Relaxed point defects in V2O5 (Pnma)

Each is one defect in a periodic cell, named by the atoms that it adds and removes. Nearby atoms may have rearranged, and its site needn't be the most stable one. Unless it was free, the lattice is the bulk crystal's, which may come from another functional.

One interstitial Sc atom (O60ScV24, charge +3), loosely relaxed in r2SCAN+rVV10:
85
Lattice="0 0 9.8471 9.8957 0 0 0 10.6649 0" pbc="T T T"
V 3.664 4.462 0.216
O 0.6 9.79 0.333
O 4.225 9.791 0.337
O 0.678 2.663 0.412
O 4.179 2.658 0.375
O 0.679 6.253 0.411
O 4.191 6.26 0.389
V 0.658 0.904 0.968
V 0.699 4.457 1.048
V 0.657 8.012 0.966
O 7.03 2.601 1.126
O 7.042 6.301 1.134
O 7.041 9.798 1.064
O 2.449 0.697 1.299
O 2.45 8.221 1.295
O 2.407 4.458 1.495
Sc 3.397 9.792 2.339
O 9.866 0.84 2.402
O 4.883 4.459 2.448
O 9.803 4.458 2.433
O 9.866 8.072 2.401
O 4.811 0.646 2.655
O 4.81 8.268 2.656
O 7.361 4.452 3.428
O 7.377 0.852 3.458
O 7.376 8.063 3.458
O 2.148 2.54 3.743
O 2.151 6.371 3.744
V 5.655 4.456 3.843
O 2.16 9.794 3.925
V 5.731 0.881 4.006
V 5.73 8.03 4.005
O 5.597 2.653 4.48
O 9.228 2.659 4.497
O 5.602 6.259 4.483
O 9.227 6.256 4.493
O 9.196 9.79 4.621
V 8.683 4.458 4.656
O 5.713 9.789 4.716
V 8.661 0.915 4.753
V 8.662 7.999 4.752
V 1.274 2.674 5.07
V 1.276 6.241 5.07
O 0.764 4.458 5.166
O 4.35 4.457 5.334
V 1.217 9.792 5.308
O 0.69 0.885 5.358
O 0.692 8.032 5.352
O 4.393 0.884 5.485
O 4.392 8.028 5.483
O 7.708 0.972 6.031
V 4.277 2.706 6.005
O 7.834 4.457 6.001
V 4.276 6.208 6.006
O 7.713 7.938 6.032
V 4.301 9.789 6.12
O 2.55 2.704 6.335
O 2.548 6.207 6.337
O 2.548 9.786 6.468
O 0.052 2.717 7.326
O 0.05 6.194 7.325
O 0.075 9.787 7.293
O 4.997 2.762 7.431
O 4.996 6.152 7.432
O 5.007 9.785 7.547
O 7.492 9.788 8.321
O 7.487 2.731 8.391
O 7.487 6.181 8.396
O 2.788 0.997 8.508
O 2.804 7.903 8.506
V 9.221 2.699 8.745
O 2.77 4.47 8.747
V 9.221 6.213 8.746
V 9.205 9.789 8.707
O 9.25 0.909 9.343
O 9.25 8.005 9.344
O 5.609 0.907 9.369
O 9.299 4.457 9.398
O 5.617 8.008 9.383
O 5.61 4.457 9.536
V 6.198 2.691 9.621
V 6.203 6.224 9.633
V 6.196 9.792 9.564
V 3.714 0.974 9.796
V 3.719 7.94 9.801

One interstitial Sc atom (O60ScV24, charge +1), loosely relaxed in r2SCAN+rVV10:
85
Lattice="0 0 9.8471 9.8957 0 0 0 10.6649 0" pbc="T T T"
V 3.724 0.868 0.143
O 0.828 2.657 0.143
V 3.72 4.461 0.162
V 3.757 7.999 0.241
O 4.234 2.664 0.277
O 0.676 6.195 0.419
O 4.284 6.205 0.427
O 0.667 9.797 0.427
O 4.29 9.791 0.422
V 0.792 0.915 0.89
V 0.809 4.407 0.876
O 7.042 2.668 1.051
V 0.715 7.992 1.056
O 7.093 6.078 1.187
O 7.107 9.912 1.171
O 2.441 0.931 1.441
O 2.444 4.397 1.469
O 2.427 8.002 1.46
O 9.759 1.191 2.227
O 9.753 4.137 2.199
O 4.884 8.002 2.438
O 4.935 0.948 2.478
O 4.938 4.371 2.469
O 9.846 7.991 2.458
Sc 8.307 2.668 2.6
O 7.362 7.999 3.441
O 7.41 1.046 3.609
O 7.411 4.283 3.611
O 2.107 9.83 3.745
O 2.107 2.675 3.841
O 2.098 6.148 3.761
V 5.648 7.996 3.844
V 5.607 0.885 3.925
V 5.604 4.439 3.918
O 5.629 6.204 4.48
O 9.148 6.199 4.53
O 5.631 9.785 4.491
O 9.158 9.796 4.519
O 5.575 2.663 4.556
O 9.162 2.667 4.575
V 8.633 8.001 4.714
V 8.67 0.828 4.969
V 8.664 4.506 4.979
V 1.251 6.225 5.109
V 1.256 9.763 5.09
V 1.262 2.665 5.194
O 0.694 7.995 5.22
O 0.691 0.879 5.346
O 4.325 7.995 5.326
O 4.302 0.884 5.396
O 0.679 4.446 5.377
O 4.294 4.447 5.38
V 4.28 2.667 6.029
V 4.273 6.24 5.98
O 7.739 8.005 6.033
V 4.274 9.753 5.984
O 7.743 0.784 6.259
O 7.722 4.537 6.259
O 2.542 6.247 6.346
O 2.541 9.74 6.333
O 2.563 2.669 6.424
O 0.05 2.637 7.159
O 0.05 6.317 7.303
O 0.057 9.694 7.321
O 5.059 2.674 7.438
O 5.01 6.257 7.396
O 5.001 9.722 7.404
O 7.524 2.664 8.364
O 7.517 6.232 8.448
O 7.509 9.747 8.432
V 9.294 2.66 8.618
O 2.753 0.794 8.722
V 9.251 6.244 8.744
O 2.907 7.998 8.74
O 2.714 4.53 8.764
V 9.24 9.751 8.752
O 9.381 4.427 9.238
O 9.35 0.899 9.269
O 5.641 0.892 9.368
O 5.632 4.434 9.379
O 9.305 7.995 9.423
V 6.157 2.662 9.472
O 5.727 7.992 9.565
V 6.227 6.204 9.7
V 6.227 9.782 9.692

One interstitial Sc atom (O60ScV24, charge +2, atomic moments summing to 1 μB), loosely relaxed in r2SCAN+rVV10:
85
Lattice="0 0 9.8471 9.8957 0 0 0 10.6649 0" pbc="T T T"
O 0.824 2.659 0.147
V 3.724 0.867 0.153
V 3.721 4.458 0.168
V 3.753 7.997 0.248
O 4.237 2.662 0.27
O 0.672 6.194 0.421
O 4.286 6.202 0.419
O 0.662 9.798 0.429
O 4.291 9.79 0.416
V 0.796 0.914 0.889
V 0.811 4.409 0.878
O 7.043 2.666 1.038
V 0.718 7.994 1.058
O 7.092 6.078 1.178
O 7.104 9.911 1.164
O 2.441 0.931 1.451
O 2.444 4.393 1.474
O 2.426 8 1.469
O 9.76 1.189 2.221
O 9.755 4.141 2.197
O 4.883 7.999 2.442
O 4.933 0.949 2.481
O 4.936 4.373 2.473
O 9.844 7.991 2.454
Sc 8.307 2.667 2.597
O 7.362 7.997 3.439
O 7.408 1.052 3.607
O 7.409 4.277 3.609
O 2.106 9.83 3.749
O 2.105 2.675 3.843
O 2.098 6.15 3.763
V 5.648 7.996 3.846
V 5.606 0.885 3.926
V 5.604 4.441 3.921
O 5.627 6.204 4.482
O 9.149 6.199 4.53
O 5.628 9.786 4.49
O 9.157 9.795 4.521
O 5.575 2.664 4.56
O 9.164 2.666 4.568
V 8.63 7.999 4.713
V 8.67 0.824 4.965
V 8.665 4.507 4.974
V 1.253 6.227 5.11
V 1.258 9.764 5.095
V 1.26 2.665 5.193
O 0.691 7.996 5.219
O 0.689 0.882 5.349
O 4.329 7.995 5.331
O 4.3 0.884 5.395
O 0.679 4.445 5.374
O 4.295 4.445 5.384
V 4.275 2.666 6.028
V 4.272 6.239 5.984
O 7.74 8.004 6.034
V 4.272 9.752 5.986
O 7.744 0.783 6.255
O 7.73 4.542 6.258
O 2.542 6.251 6.35
O 2.54 9.739 6.34
O 2.56 2.667 6.428
O 0.056 2.643 7.164
O 0.053 6.317 7.308
O 0.057 9.693 7.323
O 5.054 2.671 7.434
O 5.01 6.256 7.398
O 5.002 9.726 7.405
O 7.524 2.666 8.349
O 7.515 6.233 8.436
O 7.508 9.748 8.423
V 9.292 2.661 8.617
O 2.759 0.795 8.729
V 9.247 6.244 8.744
O 2.908 7.997 8.746
O 2.726 4.529 8.764
V 9.238 9.75 8.75
O 9.381 4.427 9.24
O 9.355 0.899 9.266
O 5.638 0.893 9.374
O 5.631 4.434 9.382
O 9.307 7.995 9.421
V 6.163 2.663 9.463
O 5.724 7.993 9.57
V 6.229 6.206 9.69
V 6.23 9.782 9.683

One interstitial Sc atom (O60ScV24, charge +3), loosely relaxed in HSE06:
85
Lattice="0 0 9.8471 9.8957 0 0 0 10.6649 0" pbc="T T T"
V 3.672 4.461 0.168
O 4.179 2.659 0.341
O 0.601 9.789 0.334
O 4.219 9.791 0.33
O 0.667 2.659 0.419
O 0.669 6.254 0.413
O 4.188 6.259 0.352
V 0.661 8.009 0.95
V 0.662 0.902 0.953
V 0.705 4.457 1.032
O 6.983 9.8 1.087
O 6.974 2.612 1.162
O 6.987 6.301 1.165
O 2.458 0.699 1.266
O 2.457 8.216 1.263
O 2.416 4.46 1.428
Sc 3.381 9.79 2.295
O 9.874 0.839 2.361
O 9.829 4.461 2.4
O 9.874 8.067 2.359
O 4.91 4.461 2.483
O 4.806 0.624 2.671
O 4.804 8.284 2.671
O 7.361 0.848 3.524
O 7.371 4.458 3.5
O 7.361 8.062 3.526
O 2.095 2.548 3.71
O 2.101 6.366 3.712
V 5.663 4.456 3.861
O 2.109 9.793 3.862
V 5.714 0.874 4.003
V 5.713 8.036 4.004
O 5.573 2.643 4.464
O 9.225 2.654 4.53
O 5.577 6.269 4.468
O 9.226 6.26 4.528
O 9.195 9.789 4.647
V 8.697 4.458 4.705
O 5.701 9.788 4.714
V 8.67 0.912 4.799
V 8.671 8.001 4.798
V 1.269 2.672 5.038
V 1.271 6.241 5.038
O 0.768 4.457 5.154
V 1.222 9.79 5.247
O 0.697 0.878 5.341
O 4.366 4.456 5.325
O 0.699 8.035 5.338
O 4.408 0.878 5.475
O 4.407 8.033 5.475
V 4.275 2.703 5.974
O 7.894 4.46 6.047
V 4.275 6.208 5.976
O 7.768 0.968 6.08
O 7.773 7.947 6.082
V 4.303 9.788 6.096
O 2.552 2.693 6.277
O 2.552 6.215 6.279
O 2.54 9.789 6.391
O 0.068 9.791 7.341
O 0.039 2.707 7.384
O 4.983 2.764 7.378
O 4.983 6.148 7.378
O 0.037 6.2 7.381
O 4.99 9.789 7.508
O 7.494 9.792 8.381
O 2.849 1 8.483
O 7.486 2.722 8.458
O 7.485 6.188 8.458
O 2.862 7.909 8.482
O 2.82 4.469 8.701
V 9.208 9.789 8.731
V 9.216 2.696 8.78
V 9.216 6.214 8.777
O 5.609 0.907 9.384
O 9.26 0.905 9.36
O 9.311 4.456 9.409
O 5.616 8.01 9.395
O 9.26 8.007 9.357
O 5.613 4.458 9.549
V 6.186 9.793 9.586
V 6.187 2.691 9.658
V 6.192 6.225 9.666
V 3.724 0.98 9.778
V 3.729 7.937 9.781

One interstitial Sc atom (O60ScV24, charge +2, atomic moments summing to 1 μB), loosely relaxed in HSE06:
85
Lattice="0 0 9.8471 9.8957 0 0 0 10.6649 0" pbc="T T T"
V 3.762 0.859 0.044
V 3.761 4.466 0.047
O 0.733 2.664 0.229
O 4.255 2.663 0.248
V 3.731 7.996 0.175
O 4.251 6.21 0.383
O 4.252 9.781 0.382
O 0.63 6.198 0.469
O 0.626 9.794 0.473
V 0.774 0.909 0.908
V 0.775 4.418 0.907
O 7.062 2.665 1.109
V 0.712 7.996 1.079
O 7.017 6.108 1.194
O 7.019 9.883 1.192
O 2.432 0.928 1.32
O 2.432 4.398 1.323
O 2.424 7.997 1.409
O 9.795 1.147 2.273
O 9.793 4.184 2.272
O 4.931 0.949 2.542
O 4.932 4.374 2.54
O 4.908 7.998 2.472
O 9.876 7.994 2.473
Sc 8.382 2.665 2.585
O 7.378 7.996 3.466
O 7.42 1.082 3.628
O 7.42 4.246 3.63
O 2.026 6.144 3.766
V 5.664 7.996 3.846
O 2.031 9.845 3.763
V 5.63 0.888 3.941
O 2.022 2.667 3.883
V 5.629 4.438 3.941
O 5.622 6.201 4.462
O 5.625 9.79 4.465
O 5.57 2.663 4.563
O 9.162 2.664 4.591
O 9.132 6.195 4.571
O 9.135 9.797 4.567
V 8.625 7.996 4.733
V 8.671 0.815 4.976
V 8.669 4.511 4.979
V 1.235 6.227 5.116
V 1.238 9.765 5.112
V 1.231 2.664 5.239
O 0.666 7.997 5.22
O 4.336 7.996 5.279
O 0.661 0.874 5.39
O 4.326 0.881 5.383
O 4.324 4.446 5.381
O 0.658 4.454 5.396
V 4.27 6.243 5.939
V 4.271 9.748 5.94
V 4.284 2.663 6.016
O 7.755 7.998 6.036
O 7.766 0.777 6.249
O 7.763 4.548 6.252
O 2.549 6.266 6.304
O 2.549 9.725 6.302
O 2.578 2.663 6.404
O 0.057 2.661 7.2
O 5.016 6.293 7.318
O 5.014 9.696 7.319
O 5.073 2.664 7.384
O 0.054 6.344 7.387
O 0.056 9.649 7.39
O 7.604 2.663 8.374
O 7.521 6.265 8.477
O 7.521 9.724 8.475
O 2.889 0.808 8.589
V 9.258 2.663 8.631
O 2.886 4.518 8.593
O 2.91 7.996 8.688
V 9.235 6.249 8.791
V 9.235 9.742 8.793
O 9.402 0.88 9.277
O 9.404 4.447 9.274
O 5.637 0.834 9.352
O 5.636 4.493 9.354
O 5.674 7.996 9.55
O 9.311 7.995 9.472
V 6.143 2.664 9.576
V 6.209 6.213 9.697
V 6.209 9.778 9.696
